Relaxed surfaces of Nb10O23 (P-1)

Miller indices refer to the conventional cell with roughly a = 6.8 Å, b = 7.8 Å, c = 18.5 Å, alpha = 89.7°, beta = 83.9°, gamma = 71.4°. A slab's termination, or an adsorbate's site, needn't be the most stable one. Unless it was free, the lattice is the bulk crystal's, which may come from another functional.

A (001) slab (20 Nb and 46 O atoms), relaxed in RPBE:
66
Lattice="6.8337 0 0 2.457 7.4456 0 0 0 31.5633" pbc="T T F"
O 2.014 2.378 7.374
O 4.427 3.935 7.373
O 3.154 0.05 7.479
O 5.978 1.347 7.478
O 7.297 4.965 7.476
O 3.286 6.263 7.48
Nb 0.869 0.743 7.9
Nb 4.013 1.933 7.944
Nb 2.43 4.38 7.945
Nb 5.574 5.569 7.899
O 0.95 0.797 9.679
O 4.117 1.829 9.701
O 2.326 4.485 9.702
O 5.494 5.514 9.678
O 3.126 0.094 11.741
O 3.323 6.216 11.743
O 6.009 1.286 11.764
O 2.076 2.495 11.756
O 4.372 3.815 11.755
O 7.272 5.023 11.763
Nb 1.015 0.778 11.911
Nb 4.184 1.808 11.925
Nb 2.264 4.502 11.926
Nb 5.433 5.532 11.91
O 1.032 0.78 13.757
O 4.171 1.801 13.767
O 2.277 4.508 13.768
O 5.418 5.53 13.757
O 3.143 0.087 15.781
Nb 1.021 0.779 15.783
O 6.024 1.292 15.782
Nb 4.193 1.806 15.781
O 2.074 2.496 15.783
O 4.378 3.812 15.78
Nb 2.259 4.503 15.782
O 7.262 5.017 15.782
Nb 5.431 5.53 15.781
O 3.309 6.221 15.782
O 1.034 0.778 17.806
O 4.175 1.8 17.795
O 2.28 4.508 17.796
O 5.42 5.528 17.806
Nb 4.188 1.807 19.638
Nb 2.267 4.5 19.638
Nb 1.019 0.777 19.654
Nb 5.437 5.53 19.653
O 3.129 0.093 19.82
O 6.014 1.286 19.8
O 2.08 2.494 19.808
O 4.376 3.813 19.808
O 7.276 5.023 19.8
O 3.326 6.214 19.822
O 0.958 0.794 21.885
O 4.126 1.824 21.862
O 2.335 4.48 21.862
O 5.502 5.511 21.884
Nb 4.022 1.929 23.618
Nb 2.439 4.376 23.619
Nb 0.878 0.739 23.665
Nb 5.583 5.566 23.663
O 3.165 0.046 24.083
O 5.988 1.344 24.088
O 7.308 4.961 24.086
O 3.298 6.258 24.084
O 2.025 2.374 24.191
O 4.437 3.93 24.189

A (001) slab with H added as an adsorbate (1 H, 20 Nb and 46 O atoms), relaxed in RPBE with the first 38 atoms held:
67
Lattice="6.8337 0 0 2.457 7.4456 0 0 0 31.5633" pbc="T T F"
O 2.014 2.378 6.124
O 4.427 3.935 6.123
O 3.154 0.05 6.229
O 5.978 1.347 6.228
O 7.297 4.965 6.226
O 3.286 6.263 6.23
Nb 0.869 0.743 6.65
Nb 5.574 5.569 6.649
Nb 4.013 1.933 6.694
Nb 2.43 4.38 6.695
O 0.95 0.797 8.429
O 5.494 5.514 8.428
O 4.117 1.829 8.451
O 2.326 4.485 8.452
O 3.126 0.094 10.491
O 6.009 1.286 10.514
O 2.076 2.495 10.506
O 4.372 3.815 10.505
O 7.272 5.023 10.513
O 3.323 6.216 10.493
Nb 1.015 0.778 10.661
Nb 4.184 1.808 10.675
Nb 2.264 4.502 10.676
Nb 5.433 5.532 10.66
O 1.032 0.78 12.507
O 4.171 1.801 12.517
O 2.277 4.508 12.518
O 5.418 5.53 12.507
O 3.143 0.087 14.531
Nb 1.021 0.779 14.533
O 6.024 1.292 14.532
Nb 4.193 1.806 14.531
O 2.074 2.496 14.533
O 4.378 3.812 14.53
Nb 2.259 4.503 14.532
O 7.262 5.017 14.532
Nb 5.431 5.53 14.531
O 3.309 6.221 14.532
O 1.038 0.783 16.56
O 4.183 1.804 16.562
O 2.268 4.505 16.563
O 5.416 5.524 16.559
Nb 1.029 0.778 18.395
Nb 4.195 1.807 18.396
Nb 2.259 4.499 18.394
Nb 5.425 5.531 18.393
O 3.138 0.09 18.595
O 6.03 1.294 18.575
O 2.087 2.494 18.6
O 4.369 3.814 18.604
O 7.258 5.014 18.593
O 3.31 6.218 18.6
O 1.032 0.805 20.699
O 4.201 1.771 20.7
O 2.298 4.477 20.696
O 5.372 5.561 20.682
Nb 2.506 4.455 22.436
Nb 5.152 5.583 22.421
Nb 1.07 0.799 22.458
Nb 4.184 1.759 22.462
O 6.033 1.314 22.901
O 3.139 0.105 22.959
O 2.093 2.48 22.977
O 4.405 3.729 23.009
O 3.219 6.308 23.031
O 7.169 4.836 23.064
H 6.964 3.941 23.392

A (001) slab with H added as an adsorbate (1 H, 20 Nb and 46 O atoms), relaxed in RPBE with the first 38 atoms held:
67
Lattice="6.8337 0 0 2.457 7.4456 0 0 0 31.5633" pbc="T T F"
O 2.014 2.378 6.124
O 4.427 3.935 6.123
O 3.154 0.05 6.229
O 5.978 1.347 6.228
O 7.297 4.965 6.226
O 3.286 6.263 6.23
Nb 0.869 0.743 6.65
Nb 5.574 5.569 6.649
Nb 4.013 1.933 6.694
Nb 2.43 4.38 6.695
O 0.95 0.797 8.429
O 5.494 5.514 8.428
O 4.117 1.829 8.451
O 2.326 4.485 8.452
O 3.126 0.094 10.491
O 6.009 1.286 10.514
O 2.076 2.495 10.506
O 4.372 3.815 10.505
O 7.272 5.023 10.513
O 3.323 6.216 10.493
Nb 1.015 0.778 10.661
Nb 4.184 1.808 10.675
Nb 2.264 4.502 10.676
Nb 5.433 5.532 10.66
O 1.032 0.78 12.507
O 4.171 1.801 12.517
O 2.277 4.508 12.518
O 5.418 5.53 12.507
O 3.143 0.087 14.531
Nb 1.021 0.779 14.533
O 6.024 1.292 14.532
Nb 4.193 1.806 14.531
O 2.074 2.496 14.533
O 4.378 3.812 14.53
Nb 2.259 4.503 14.532
O 7.262 5.017 14.532
Nb 5.431 5.53 14.531
O 3.309 6.221 14.532
O 1.033 0.794 16.536
O 2.278 4.496 16.534
O 5.406 5.524 16.532
O 4.183 1.804 16.588
Nb 1.025 0.779 18.376
Nb 2.26 4.501 18.374
Nb 5.426 5.529 18.376
Nb 4.191 1.807 18.46
O 7.261 5.015 18.514
O 3.315 6.218 18.53
O 3.125 0.086 18.566
O 6.032 1.293 18.582
O 2.072 2.499 18.572
O 4.361 3.824 18.579
O 1.053 0.716 20.586
O 2.26 4.591 20.604
O 5.495 5.5 20.592
O 4.139 1.812 20.672
Nb 1.212 0.757 22.335
Nb 2.295 4.486 22.358
Nb 5.467 5.531 22.354
Nb 4.431 1.783 22.511
O 1.902 2.577 22.644
O 3.184 0.087 22.748
O 4.454 3.807 22.752
O 7.304 5.077 22.822
O 3.426 6.176 22.84
O 6.174 1.207 22.883
H 3.717 1.942 24.2

A (001) slab (20 Nb and 46 O atoms), relaxed in RPBE with the first 38 atoms held:
66
Lattice="6.8337 0 0 2.457 7.4456 0 0 0 31.5633" pbc="T T F"
O 2.014 2.378 6.124
O 4.427 3.935 6.123
O 3.154 0.05 6.229
O 5.978 1.347 6.228
O 7.297 4.965 6.226
O 3.286 6.263 6.23
Nb 0.869 0.743 6.65
Nb 5.574 5.569 6.649
Nb 4.013 1.933 6.694
Nb 2.43 4.38 6.695
O 0.95 0.797 8.429
O 5.494 5.514 8.428
O 4.117 1.829 8.451
O 2.326 4.485 8.452
O 3.126 0.094 10.491
O 6.009 1.286 10.514
O 2.076 2.495 10.506
O 4.372 3.815 10.505
O 7.272 5.023 10.513
O 3.323 6.216 10.493
Nb 1.015 0.778 10.661
Nb 4.184 1.808 10.675
Nb 2.264 4.502 10.676
Nb 5.433 5.532 10.66
O 1.032 0.78 12.507
O 4.171 1.801 12.517
O 2.277 4.508 12.518
O 5.418 5.53 12.507
O 3.143 0.087 14.531
Nb 1.021 0.779 14.533
O 6.024 1.292 14.532
Nb 4.193 1.806 14.531
O 2.074 2.496 14.533
O 4.378 3.812 14.53
Nb 2.259 4.503 14.532
O 7.262 5.017 14.532
Nb 5.431 5.53 14.531
O 3.309 6.221 14.532
O 1.047 0.785 16.544
O 5.403 5.524 16.543
O 4.187 1.807 16.557
O 2.266 4.502 16.558
Nb 1.036 0.779 18.388
Nb 4.205 1.809 18.403
Nb 2.247 4.501 18.404
Nb 5.415 5.531 18.386
O 6.045 1.3 18.548
O 7.241 5.01 18.547
O 3.145 0.091 18.559
O 2.096 2.492 18.574
O 4.356 3.817 18.573
O 3.307 6.218 18.56
O 1.099 0.76 20.614
O 4.271 1.789 20.635
O 2.178 4.521 20.636
O 5.351 5.55 20.612
Nb 1.203 0.656 22.371
Nb 4.349 1.847 22.415
Nb 2.098 4.464 22.416
Nb 5.244 5.655 22.369
O 6.074 1.242 22.841
O 2.061 2.539 22.835
O 4.386 3.773 22.834
O 7.208 5.069 22.84
O 3.201 0.213 22.941
O 3.246 6.098 22.942
